Relaxed point defects in Nb4N5 (I4/m)

Each is one defect in a periodic cell, named by the atoms that it adds and removes. Nearby atoms may have rearranged, and its site needn't be the most stable one. Unless it was free, the lattice is the bulk crystal's, which may come from another functional.

Cr in place of one Nb atom (CrN40Nb31, net moment 2.5 μB), relaxed in r2SCAN:
72
Lattice="-6.8792 6.8792 0 -6.8792 -6.8792 0 6.8792 0 8.5596" pbc="T T T"
N -6.841 -6.795 0
Cr -6.15 -4.824 0
N -8.119 -4.126 0
N -5.565 -2.816 0
Nb -7.577 -1.954 0
N -9.679 -1.319 0
N -2.814 -1.321 0
Nb -11.891 -0.73 0
Nb -4.917 -0.7 0
N -6.875 0.005 0
Nb -8.822 0.706 0
Nb -1.891 0.652 0
N -11.039 1.321 0
N -4.087 1.326 0
Nb -6.172 1.969 0
N -8.207 2.799 0
N -5.551 4.07 0
Nb -7.583 4.953 0
Nb -4.168 -5.38 2.115
N -6.221 -4.729 2.106
N -3.451 -3.433 2.138
Nb -5.4 -2.712 2.13
N -7.52 -2.11 2.14
N -0.64 -2.133 2.138
Nb -9.606 -1.503 2.122
Nb -2.717 -1.485 2.139
N -4.762 -0.633 2.139
N -9.006 0.631 2.125
N -2.12 0.64 2.136
N -6.247 2.107 2.133
Nb -8.387 2.715 2.141
Nb -1.448 2.707 2.126
N -3.421 3.426 2.131
Nb -5.384 4.147 2.141
N -4.755 6.234 2.134
Nb -4.161 1.487 2.151
N -4.083 -5.558 4.261
N -1.316 -4.081 4.287
N -5.565 -2.809 4.28
Nb -7.603 -1.95 4.28
Nb -0.724 -1.95 4.279
N -2.806 -1.323 4.287
Nb -4.931 -0.728 4.278
Nb 1.948 -0.728 4.282
N -6.885 0.001 4.283
N -0.006 0.001 4.277
Nb -8.844 0.723 4.268
Nb -1.965 0.723 4.292
N -4.083 1.321 4.299
Nb -6.157 1.943 4.255
Nb 0.722 1.943 4.305
N -1.316 2.798 4.273
N -5.565 4.07 4.279
N -2.806 5.557 4.273
N -2.12 -6.239 6.424
Nb -1.448 -4.173 6.433
N -3.421 -3.453 6.429
Nb -5.384 -2.732 6.419
Nb 1.479 -2.712 6.43
N -0.641 -2.11 6.419
Nb -2.727 -1.503 6.437
N -4.755 -0.645 6.426
N 2.118 -0.633 6.421
N -2.127 0.631 6.435
Nb -4.168 1.499 6.445
Nb 2.719 1.487 6.409
N 0.632 2.107 6.427
Nb -1.508 2.715 6.418
N -3.451 3.446 6.422
N -0.64 4.747 6.421
Nb -2.717 5.394 6.421
N -6.221 2.15 6.454
